Relaxed structures: Fm-3m CaS(100) on R-3m GaGeTe(0001)

5 cells of CaS(100) on 6 of GaGeTe(0001), with [011] along [1-210]; the film is strained by +4.8% and +0.9% in the plane and −0.9% along its normal. The learned potential PET-MAD placed the film on the substrate, for up to three pairs of terminations. DFT then relaxed up to 6 Å on each side of the interface, with the rest of the substrate held and the rest of the film rigid, and the same atoms of each slab alone.

The interface (35 Ca, 24 Ga, 24 Ge, 35 S and 24 Te atoms), relaxed in r2SCAN+rVV10:
142
Lattice="4.0539 0 0 0 21.0645 0 0 0 53.76" pbc="T T F"
Te 0.008 0.002 6.75
Te 2.035 3.513 6.75
Te 0.008 7.024 6.75
Te 2.035 10.535 6.75
Te 0.008 14.045 6.75
Te 2.035 17.556 6.75
Ga 2.033 1.173 8.007
Ga 0.006 4.684 8.007
Ga 2.033 8.194 8.007
Ga 0.006 11.705 8.007
Ga 2.033 15.216 8.007
Ga 0.006 18.727 8.007
Ge 2.028 1.17 10.43
Ge 0.001 4.681 10.43
Ge 2.028 8.192 10.43
Ge 0.001 11.702 10.43
Ge 2.028 15.213 10.43
Ge 0.001 18.724 10.43
Ge 0 2.341 11.242
Ge 2.027 5.851 11.242
Ge 0 9.362 11.242
Ge 2.027 12.873 11.242
Ge 0 16.384 11.242
Ge 2.027 19.894 11.242
Ga 0 2.341 13.667
Ga 2.027 5.851 13.667
Ga 0 9.362 13.667
Ga 2.027 12.873 13.667
Ga 0 16.384 13.667
Ga 2.027 19.894 13.667
Te 0 0 14.927
Te 2.027 3.511 14.927
Te 0 7.021 14.927
Te 2.027 10.532 14.927
Te 0 14.043 14.927
Te 2.027 17.554 14.927
Te 0 2.341 18.493
Te 2.027 5.851 18.493
Te 0 9.362 18.493
Te 2.027 12.873 18.493
Te 0 16.384 18.493
Te 2.027 19.894 18.493
Ga 0 0 19.753
Ga 2.027 3.511 19.753
Ga 0 7.021 19.753
Ga 2.027 10.532 19.753
Ga 0 14.043 19.753
Ga 2.027 17.554 19.753
Ge 0 0 22.177
Ge 2.027 3.511 22.177
Ge 0 7.021 22.177
Ge 2.027 10.532 22.177
Ge 0 14.043 22.177
Ge 2.027 17.554 22.177
Ge 2.021 1.172 22.958
Ge 0.005 4.678 22.981
Ge 2.022 8.191 22.996
Ge 0.005 11.705 22.992
Ge 2.022 15.218 22.976
Ge 0.005 18.726 22.951
Ga 2.015 1.163 25.37
Ga 0.007 4.655 25.413
Ga 2.025 8.183 25.441
Ga 0.006 11.731 25.435
Ga 2.016 15.256 25.401
Ga 0.015 18.747 25.358
Te 4.028 2.299 26.649
Te 4.029 16.434 26.649
Te 2.057 19.894 26.617
Te 2.05 5.821 26.685
Te 4.037 9.378 26.696
Te 2.049 12.927 26.683
S 1.146 3.105 30.11
S 1.098 7.308 30.101
S 1.096 11.488 30.103
S 1.147 15.693 30.114
S 1.068 19.932 30.13
Ca 3.145 0.989 30.194
Ca 3.131 5.208 30.185
Ca 3.142 9.398 30.181
Ca 3.131 13.588 30.188
Ca 3.144 17.809 30.195
S 3.138 0.981 32.94
Ca 1.117 3.092 32.928
S 3.141 5.195 32.939
Ca 1.109 7.3 32.927
S 3.135 9.398 32.941
Ca 1.109 11.497 32.928
S 3.141 13.602 32.94
Ca 1.117 15.707 32.93
S 3.138 17.818 32.94
Ca 1.107 19.932 32.933
Ca 3.139 0.973 35.747
S 1.112 3.079 35.747
Ca 3.139 5.186 35.747
S 1.112 7.292 35.747
Ca 3.139 9.399 35.747
S 1.112 11.505 35.747
Ca 3.139 13.612 35.747
S 1.112 15.718 35.747
Ca 3.139 17.825 35.747
S 1.112 19.931 35.747
S 3.139 0.973 38.564
Ca 1.112 3.079 38.564
S 3.139 5.186 38.564
Ca 1.112 7.292 38.564
S 3.139 9.399 38.564
Ca 1.112 11.505 38.564
S 3.139 13.612 38.564
Ca 1.112 15.718 38.564
S 3.139 17.825 38.564
Ca 1.112 19.931 38.564
Ca 3.139 0.973 41.381
S 1.112 3.079 41.381
Ca 3.139 5.186 41.381
S 1.112 7.292 41.381
Ca 3.139 9.399 41.381
S 1.112 11.505 41.381
Ca 3.139 13.612 41.381
S 1.112 15.718 41.381
Ca 3.139 17.825 41.381
S 1.112 19.931 41.381
S 3.139 0.972 44.181
Ca 1.114 3.078 44.213
S 3.139 5.185 44.181
Ca 1.114 7.291 44.213
S 3.139 9.398 44.181
Ca 1.114 11.504 44.213
S 3.139 13.611 44.181
Ca 1.114 15.717 44.213
S 3.139 17.824 44.181
Ca 1.114 19.93 44.213
Ca 3.142 0.969 46.937
Ca 3.142 5.182 46.937
Ca 3.142 9.395 46.937
Ca 3.142 13.608 46.937
Ca 3.142 17.821 46.937
S 1.114 3.077 47.023
S 1.114 7.29 47.023
S 1.114 11.503 47.023
S 1.114 15.716 47.023
S 1.114 19.929 47.023

The strained slab of Fm-3m CaS(100) alone (35 Ca and 35 S atoms), relaxed in r2SCAN+rVV10:
70
Lattice="4.0539 0 0 0 21.0645 0 0 0 30.24" pbc="T T F"
Ca 3.145 0.973 6.747
S 1.115 3.081 6.661
Ca 3.141 5.185 6.747
S 1.115 7.294 6.66
Ca 3.145 9.398 6.748
S 1.114 11.507 6.661
Ca 3.139 13.61 6.746
S 1.113 15.719 6.661
Ca 3.143 17.823 6.747
S 1.115 19.932 6.66
S 3.14 0.976 9.504
Ca 1.115 3.081 9.472
S 3.139 5.189 9.504
Ca 1.115 7.294 9.472
S 3.14 9.402 9.504
Ca 1.113 11.507 9.471
S 3.139 13.615 9.504
Ca 1.111 15.719 9.472
S 3.139 17.828 9.504
Ca 1.114 19.932 9.472
Ca 3.14 0.977 12.303
S 1.113 3.083 12.303
Ca 3.14 5.19 12.303
S 1.113 7.296 12.303
Ca 3.14 9.402 12.303
S 1.113 11.509 12.303
Ca 3.14 13.615 12.303
S 1.113 15.722 12.303
Ca 3.14 17.828 12.303
S 1.113 19.935 12.303
S 3.14 0.977 15.121
Ca 1.113 3.083 15.121
S 3.14 5.19 15.121
Ca 1.113 7.296 15.121
S 3.14 9.402 15.121
Ca 1.113 11.509 15.121
S 3.14 13.615 15.121
Ca 1.113 15.722 15.121
S 3.14 17.828 15.121
Ca 1.113 19.935 15.121
Ca 3.14 0.977 17.938
S 1.113 3.083 17.938
Ca 3.14 5.19 17.938
S 1.113 7.296 17.938
Ca 3.14 9.402 17.938
S 1.113 11.509 17.938
Ca 3.14 13.615 17.938
S 1.113 15.722 17.938
Ca 3.14 17.828 17.938
S 1.113 19.935 17.938
S 3.14 0.976 20.737
S 3.14 5.189 20.737
S 3.14 9.402 20.737
S 3.14 13.615 20.737
S 3.14 17.828 20.737
Ca 1.115 3.082 20.769
Ca 1.115 7.295 20.769
Ca 1.115 11.508 20.769
Ca 1.115 15.721 20.769
Ca 1.115 19.933 20.769
Ca 3.144 0.973 23.494
Ca 3.144 5.186 23.494
Ca 3.144 9.399 23.494
Ca 3.144 13.612 23.494
Ca 3.144 17.825 23.494
S 1.115 3.081 23.58
S 1.115 7.294 23.58
S 1.115 11.507 23.58
S 1.115 15.72 23.58
S 1.115 19.933 23.58
